Relaxed structures: P-1 In4Sn3O12(001) on P4/nmm NaMgAs(001)

3 cells of In4Sn3O12(001) on 6 of NaMgAs(001), with [1-10] along [120]; the film is strained by +4.5% and −4.5% in the plane and +0.0% along its normal. The learned potential PET-MAD placed the film on the substrate, for up to three pairs of terminations. DFT then relaxed up to 6 Å on each side of the interface, with the rest of the substrate held and the rest of the film rigid, and the same atoms of each slab alone.

The interface (36 As, 48 In, 36 Mg, 36 Na, 144 O and 36 Sn atoms), relaxed in r2SCAN+rVV10:
336
Lattice="4.3654 8.7307 0 -8.7307 8.7307 0 0 0 57.6" pbc="T T F"
Na -0.007 2.186 6.862
Na -4.372 6.552 6.862
Na -0.007 6.552 6.862
Na -4.372 10.917 6.862
Na -0.007 10.917 6.862
Na -4.372 15.282 6.862
As -2.193 4.369 7.783
As 2.172 4.369 7.783
As -6.559 8.734 7.783
As -2.193 8.734 7.783
As 2.172 8.734 7.783
As -2.193 13.099 7.783
Mg -0.012 4.365 9.34
Mg -2.193 6.549 9.342
Mg 2.173 6.549 9.342
Mg -4.378 8.73 9.34
Mg -0.012 8.73 9.34
Mg 4.353 8.73 9.34
Mg -6.558 10.915 9.342
Mg -2.192 10.915 9.342
Mg 2.173 10.915 9.342
Mg -4.378 13.095 9.34
Mg -0.012 13.095 9.34
Mg -2.193 15.28 9.342
As -0.008 2.185 10.87
As -4.373 6.55 10.87
As -0.008 6.55 10.87
As -4.373 10.916 10.87
As -0.008 10.916 10.87
As -4.373 15.281 10.87
Na -2.183 4.365 11.885
Na 2.183 4.365 11.885
Na -6.548 8.731 11.885
Na -2.183 8.731 11.885
Na 2.183 8.731 11.885
Na -2.183 13.096 11.885
Na 0 2.183 13.794
Na -4.365 6.548 13.794
Na 0 6.548 13.794
Na -4.365 10.913 13.794
Na 0 10.913 13.794
Na -4.365 15.279 13.794
As -2.183 4.365 14.838
As 2.183 4.365 14.838
As -6.548 8.731 14.838
As -2.183 8.731 14.838
As 2.183 8.731 14.838
As -2.183 13.096 14.838
Mg 0 0 16.381
Mg -2.183 2.183 16.381
Mg -4.365 4.365 16.381
Mg 0 4.365 16.381
Mg -6.548 6.548 16.381
Mg -2.183 6.548 16.381
Mg 2.183 6.548 16.381
Mg -4.365 8.731 16.381
Mg 0 8.731 16.381
Mg -6.548 10.913 16.381
Mg -2.183 10.913 16.381
Mg -4.365 13.096 16.381
As 0 2.183 17.924
As -4.365 6.548 17.924
As 0 6.548 17.924
As -4.365 10.913 17.924
As 0 10.913 17.924
As -4.365 15.279 17.924
Na -2.183 4.365 18.969
Na 2.183 4.365 18.969
Na -6.548 8.731 18.969
Na -2.183 8.731 18.969
Na 2.183 8.731 18.969
Na -2.183 13.096 18.969
Na 0 2.183 20.878
Na -4.365 6.548 20.878
Na 0 6.548 20.878
Na -4.365 10.913 20.878
Na 0 10.913 20.878
Na -4.365 15.279 20.878
As -6.407 13.18 21.839
As -2.35 4.359 21.895
As -6.467 8.602 21.858
As 2.022 8.712 21.908
As -2.216 8.682 22.005
As -2.181 13.065 22.014
Mg 0.017 4.439 23.239
Mg -6.507 10.902 23.239
Mg 4.33 8.72 23.272
Mg 2.068 10.898 23.445
Mg -6.541 6.553 23.549
Mg 2.158 6.573 23.525
Mg -4.382 8.641 23.54
Mg -4.34 13.129 23.492
Mg -2.202 6.428 23.554
Mg -0.083 8.622 23.57
Mg -2.263 10.87 23.553
Mg -0.06 13.058 23.621
As 0.013 2.238 24.385
As -4.484 10.831 24.933
As 0.014 6.388 25.009
As -4.366 15.477 25.014
As -4.36 6.457 25.129
As -0.218 10.861 25.202
Na -5.676 13.148 26.206
Na -2.24 8.431 26.252
Na -7.535 9.684 26.349
Na 1.241 8.906 26.548
Na -2.242 13.85 26.539
Na -0.912 3.393 26.594
O -0.917 1.002 27.351
In -3.191 5.295 27.441
O -3.809 12.758 27.515
In -4.029 10.744 27.634
O -1.948 6.855 27.718
In 3.539 7.705 27.661
O -2.797 3.263 27.753
O -4.213 8.656 27.883
O -5.828 14.499 27.931
Sn -0.319 11.24 28.112
O 0.814 7.409 28.165
O -6.456 10.223 28.198
O -0.777 13.274 28.173
Sn 1.025 5.47 28.581
O -2.068 10.303 28.594
Sn -6.01 8.291 28.67
O -3.367 16.018 28.722
O -0.488 4.215 28.77
In -1.46 1.995 29.127
O 0.851 9.961 29.186
In -2.83 7.743 29.332
In -4.411 13.506 29.308
O 2.916 8.362 29.735
O -6.546 12.902 29.741
O -3.01 5.463 29.802
O -5.017 7.004 29.784
O -4.448 11.252 29.79
Sn 0.868 8.143 30.047
Sn -6.471 10.967 30.148
Sn -4.976 5.039 30.184
O 0.278 1.865 30.519
O -0.576 11.762 30.45
O 0.736 6.121 30.564
O -1.106 7.995 30.561
O -6.428 8.971 30.6
O -2.609 13.494 30.565
In -1.232 4.972 30.749
In -2.59 10.886 30.74
In -4.092 16.709 30.823
O -1.967 2.931 31.11
O -4.86 14.636 31.147
O -3.412 8.838 31.167
In 2.046 5.048 31.917
In -5.179 7.92 31.977
O 1.049 8.806 31.968
In 0.614 10.894 31.969
O -4.896 5.772 32.093
O -6.351 11.64 32.075
Sn -0.423 2.282 32.441
O 0.028 4.273 32.48
O -1.964 6.033 32.474
Sn -1.87 8.147 32.46
O 3.866 8.914 32.543
O -1.38 10.127 32.528
O -3.429 11.812 32.503
Sn -3.338 13.923 32.462
O -2.848 15.911 32.497
O 1.645 6.463 33.572
O -3.609 7.631 33.581
O -5.631 9.373 33.572
O 2.211 10.541 33.581
O 0.19 12.283 33.572
O -5.064 13.451 33.581
Sn -3.69 5.523 33.657
Sn 2.13 8.433 33.657
Sn -5.146 11.344 33.657
O 0.678 1.978 34.14
O -0.777 7.799 34.14
O -2.232 13.619 34.14
In -0.355 5.695 34.155
In -7.63 8.605 34.155
In -1.81 11.515 34.155
O -2.141 4.831 34.942
O 3.68 7.742 34.942
O -3.596 10.652 34.942
In -4.424 8.536 35.306
In 1.396 11.446 35.306
In -5.88 14.357 35.306
O 0.865 4.728 35.529
O -6.411 7.638 35.529
O -0.59 10.549 35.529
O -4.412 5.941 35.57
O 1.409 8.851 35.57
O -5.867 11.761 35.57
Sn 0.839 2.769 36.044
Sn -0.616 8.589 36.044
Sn -2.071 14.41 36.044
O -1.176 2.382 36.436
O -2.631 8.202 36.436
O -4.086 14.023 36.436
O -0.541 6.646 36.683
O -7.817 9.556 36.683
O -1.996 12.467 36.683
In -2.607 5.782 36.826
In 3.214 8.693 36.826
In -4.062 11.603 36.826
O -3.478 3.657 37.2
O 2.343 6.567 37.2
O -4.933 9.478 37.2
O 1.004 3.612 37.919
O -6.272 6.522 37.919
O -0.451 9.432 37.919
Sn 0.673 5.663 38.001
Sn -6.603 8.573 38.001
Sn -0.783 11.484 38.001
In -1.795 2.898 38.475
In -3.25 8.719 38.475
In -4.705 14.54 38.475
O -1.262 4.94 38.606
O -3.292 6.556 38.623
O 2.528 9.466 38.623
O -2.717 10.76 38.606
O -4.747 12.377 38.623
O -4.172 16.581 38.606
O 2.141 5.361 39.561
O 0.111 6.976 39.582
O -5.135 8.271 39.561
O -7.165 9.887 39.582
O 0.686 11.182 39.561
O -1.344 12.797 39.582
In -5.173 6.108 39.71
In 0.648 9.018 39.71
In -6.628 11.929 39.71
Sn -0.367 0.432 40.186
Sn -1.822 6.253 40.186
Sn -3.277 12.073 40.186
O -0.702 2.483 40.269
O -2.157 8.303 40.269
O -3.612 14.124 40.269
O -3.494 5.35 40.985
O 2.326 8.26 40.985
O -4.949 11.17 40.985
In 1.459 6.131 41.361
In -5.816 9.041 41.361
In 0.004 11.952 41.361
O -0.61 5.27 41.505
O -7.886 8.18 41.505
O -2.065 11.09 41.505
O 1.481 3.717 41.75
O -5.795 6.628 41.75
O 0.026 9.538 41.75
Sn -0.534 3.327 42.142
Sn -1.989 9.147 42.142
Sn -3.444 14.968 42.142
O -2.557 3.068 42.617
O -4.012 8.889 42.617
O -5.467 14.709 42.617
O -0.564 1.368 42.659
O -2.019 7.188 42.659
O -3.474 13.009 42.659
In -4.001 6.287 42.88
In 1.819 9.197 42.88
In -5.457 12.107 42.88
O 0.988 7.086 43.245
O -6.287 9.996 43.245
O -0.467 12.906 43.245
O -0.375 4.116 44.047
In -0.797 6.22 44.03
In -8.072 9.13 44.03
O -1.83 9.936 44.047
In -2.252 12.04 44.03
O -3.285 15.757 44.047
Sn -3.279 3.483 44.529
Sn 2.542 6.394 44.529
Sn -4.734 9.304 44.529
O -2.796 5.453 44.615
O -4.817 7.196 44.602
O 3.025 8.363 44.615
O 1.003 10.107 44.602
O -4.251 11.273 44.615
O -6.272 13.017 44.602
O 0.243 1.84 45.656
Sn 0.728 3.818 45.747
O 0.81 5.918 45.664
Sn -6.548 6.728 45.747
O -1.212 7.661 45.656
O -6.466 8.829 45.664
Sn -0.728 9.638 45.747
O -0.645 11.739 45.664
O -2.667 13.481 45.656
O -2.094 3.181 46.128
O -3.549 9.001 46.128
O -5.004 14.822 46.128
In -3.247 6.878 46.239
In 2.574 9.788 46.239
In -4.702 12.699 46.239
O -5.026 6.044 47.07
O 0.794 8.954 47.07
O -6.481 11.864 47.07
In 0.024 6.913 47.357
In -7.252 9.824 47.357
In -1.431 12.734 47.357
O -1.948 5.892 47.61
O 3.873 8.803 47.61
O -3.403 11.713 47.61
O 0.009 4.147 47.68
O -1.446 9.968 47.68
O -2.901 15.788 47.68
Sn -1.981 3.871 48.042
Sn -3.437 9.691 48.042
Sn -4.892 15.512 48.042
O 1.81 6.469 48.321
O -5.465 9.38 48.321
O 0.355 12.29 48.321
O -3.439 7.764 48.559
O 2.381 10.675 48.559
O -4.895 13.585 48.559
In 1.69 4.15 49.091
In -5.585 7.06 49.091
In 0.235 9.971 49.091
O -0.573 7.577 49.453
O -7.848 10.488 49.453
O -2.028 13.398 49.453
Sn -2.277 6.534 49.633
Sn 3.543 9.444 49.633
Sn -3.732 12.354 49.633
O -2.026 4.558 49.977
O -3.481 10.379 49.977
O -4.936 16.199 49.977
In 1.498 7.036 50.392
In -5.778 9.947 50.392
In 0.042 12.857 50.392
O -4.103 6.151 50.471
O 1.717 9.061 50.471
O -5.558 11.971 50.471
O 1.023 5.162 50.758
O -6.252 8.072 50.758
O -0.432 10.982 50.758

The strained slab of P-1 In4Sn3O12(001) alone (48 In, 144 O and 36 Sn atoms), relaxed in r2SCAN+rVV10:
228
Lattice="4.3654 8.7307 0 -8.7307 8.7307 0 0 0 38.4" pbc="T T F"
O -0.746 0.946 7.543
O -2.201 6.766 7.543
O -3.656 12.587 7.543
O -4.35 8.69 7.838
O 1.47 11.6 7.838
O -5.805 14.51 7.838
In -2.682 4.897 7.903
In 3.138 7.807 7.904
In -4.137 10.718 7.903
O 0.848 7.371 8.325
O -6.427 10.281 8.325
O -0.607 13.191 8.325
Sn 1.107 5.401 8.679
Sn -6.169 8.31 8.679
Sn -0.349 11.221 8.679
O -0.595 4.355 8.836
O -2.051 10.175 8.836
O -3.506 15.996 8.836
In -1.4 1.964 9.2
In -2.856 7.784 9.2
In -4.31 13.605 9.2
O -5.013 7.074 9.753
O 0.808 9.985 9.753
O -6.468 12.896 9.753
O -2.986 5.449 9.98
O 2.835 8.359 9.98
O -4.44 11.269 9.979
Sn -5.011 5.148 10.252
Sn 0.81 8.058 10.252
Sn -6.465 10.969 10.252
O 0.278 1.966 10.62
O -1.178 7.788 10.62
O -2.633 13.608 10.62
O 0.779 6.04 10.688
O -6.497 8.951 10.688
O -0.677 11.861 10.688
In -1.197 5.014 10.935
In -2.653 10.834 10.935
In -4.108 16.655 10.935
O -1.963 2.972 11.233
O -3.418 8.792 11.233
O -4.873 14.613 11.233
In 2.079 5.038 12.052
In -5.197 7.948 12.052
In 0.624 10.858 12.052
O -4.899 5.818 12.175
O 0.922 8.728 12.175
O -6.354 11.639 12.175
Sn -0.44 2.287 12.547
Sn -1.895 8.107 12.547
Sn -3.35 13.928 12.547
O 0.046 4.269 12.624
O -1.976 6.01 12.636
O 3.844 8.921 12.636
O -1.41 10.09 12.624
O -3.431 11.831 12.636
O -2.865 15.91 12.624
O 1.624 6.457 13.683
O -3.63 7.625 13.691
O -5.652 9.367 13.683
O 2.19 10.536 13.691
O 0.168 12.278 13.683
O -5.086 13.446 13.691
Sn -3.712 5.518 13.767
Sn 2.109 8.428 13.767
Sn -5.167 11.338 13.767
O 0.657 1.973 14.25
In -0.376 5.689 14.265
O -0.798 7.793 14.25
In -7.651 8.599 14.265
In -1.831 11.51 14.265
O -2.253 13.614 14.25
O -2.162 4.826 15.053
O 3.659 7.736 15.053
O -3.617 10.646 15.053
In -4.446 8.53 15.416
In 1.375 11.441 15.416
In -5.901 14.351 15.416
O 0.844 4.723 15.639
O -6.432 7.633 15.639
O -0.611 10.543 15.639
O -4.433 5.935 15.681
O 1.387 8.845 15.681
O -5.888 11.755 15.681
Sn 0.818 2.763 16.154
Sn -0.637 8.584 16.154
Sn -2.092 14.404 16.154
O -1.197 2.376 16.547
O -2.652 8.197 16.547
O -4.107 14.017 16.547
O -0.562 6.641 16.794
O -7.838 9.551 16.794
O -2.017 12.461 16.794
In -2.628 5.777 16.936
In 3.193 8.687 16.936
In -4.083 11.597 16.936
O -3.499 3.651 17.31
O 2.322 6.562 17.31
O -4.954 9.472 17.31
O 0.982 3.606 18.029
O -6.293 6.516 18.029
O -0.473 9.427 18.029
Sn 0.651 5.657 18.111
Sn -6.624 8.568 18.111
Sn -0.804 11.478 18.111
In -1.816 2.893 18.586
In -3.271 8.713 18.586
In -4.726 14.534 18.586
O -1.283 4.934 18.716
O -3.313 6.55 18.734
O 2.507 9.461 18.734
O -2.738 10.755 18.716
O -4.768 12.371 18.734
O -4.193 16.575 18.716
O 2.12 5.356 19.672
O 0.09 6.971 19.693
O -5.156 8.266 19.672
O -7.186 9.881 19.693
O 0.665 11.176 19.672
O -1.365 12.791 19.693
In -5.194 6.102 19.82
In 0.627 9.013 19.82
In -6.649 11.923 19.82
Sn -0.388 0.426 20.296
Sn -1.843 6.247 20.296
Sn -3.298 12.067 20.296
O -0.723 2.477 20.379
O -2.178 8.297 20.379
O -3.633 14.118 20.379
O -3.515 5.344 21.095
O 2.305 8.254 21.095
O -4.97 11.165 21.095
In 1.438 6.125 21.471
In -5.837 9.036 21.471
In -0.017 11.946 21.471
O -0.631 5.264 21.615
O -7.907 8.174 21.615
O -2.086 11.085 21.615
O 1.46 3.712 21.86
O -5.816 6.622 21.86
O 0.004 9.532 21.86
Sn -0.555 3.321 22.253
Sn -2.01 9.142 22.253
Sn -3.465 14.962 22.253
O -2.578 3.063 22.727
O -4.033 8.883 22.727
O -5.488 14.704 22.727
O -0.585 1.362 22.77
O -2.04 7.183 22.77
O -3.495 13.003 22.77
In -4.022 6.281 22.991
In 1.798 9.191 22.991
In -5.478 12.101 22.991
O 0.967 7.08 23.355
O -6.308 9.99 23.355
O -0.488 12.9 23.355
In -0.818 6.214 24.141
In -8.093 9.125 24.141
In -2.273 12.035 24.141
O -0.396 4.11 24.158
O -1.851 9.931 24.158
O -3.306 15.751 24.158
Sn -3.3 3.478 24.639
Sn 2.52 6.388 24.639
Sn -4.755 9.298 24.639
O -2.817 5.447 24.726
O -4.838 7.191 24.713
O 3.004 8.357 24.726
O 0.982 10.101 24.713
O -4.272 11.268 24.726
O -6.293 13.011 24.713
O 0.222 1.834 25.766
O 0.789 5.913 25.774
O -1.233 7.655 25.766
O -6.487 8.823 25.774
O -0.666 11.733 25.774
O -2.688 13.475 25.766
Sn 0.707 3.812 25.858
Sn -6.569 6.722 25.858
Sn -0.749 9.633 25.858
O -2.115 3.175 26.238
O -3.57 8.996 26.238
O -5.026 14.816 26.238
In -3.268 6.872 26.35
In 2.553 9.783 26.35
In -4.723 12.693 26.35
O -5.047 6.038 27.181
O 0.773 8.948 27.181
O -6.502 11.859 27.181
In 0.003 6.908 27.468
In -7.273 9.818 27.468
In -1.452 12.728 27.468
O -1.969 5.887 27.721
O 3.851 8.797 27.721
O -3.424 11.707 27.721
O -0.012 4.141 27.791
O -1.467 9.962 27.791
O -2.922 15.783 27.791
Sn -2.002 3.865 28.153
Sn -3.458 9.686 28.153
Sn -4.913 15.506 28.153
O 1.789 6.463 28.432
O -5.486 9.374 28.432
O 0.334 12.284 28.432
O -3.461 7.759 28.67
O 2.36 10.669 28.67
O -4.916 13.579 28.67
In 1.669 4.144 29.201
In -5.606 7.055 29.201
In 0.214 9.965 29.201
O 0.861 1.751 29.564
O -0.594 7.572 29.564
O -2.049 13.392 29.564
Sn -2.298 6.528 29.743
Sn 3.522 9.438 29.743
Sn -3.753 12.348 29.743
O -2.047 4.552 30.088
O -3.502 10.373 30.088
O -4.957 16.193 30.088
In 1.476 7.031 30.503
In -5.799 9.941 30.503
In 0.021 12.851 30.503
O -4.124 6.145 30.581
O 1.696 9.055 30.581
O -5.579 11.965 30.581
O 1.002 5.156 30.869
O -6.273 8.066 30.869
O -0.453 10.976 30.869
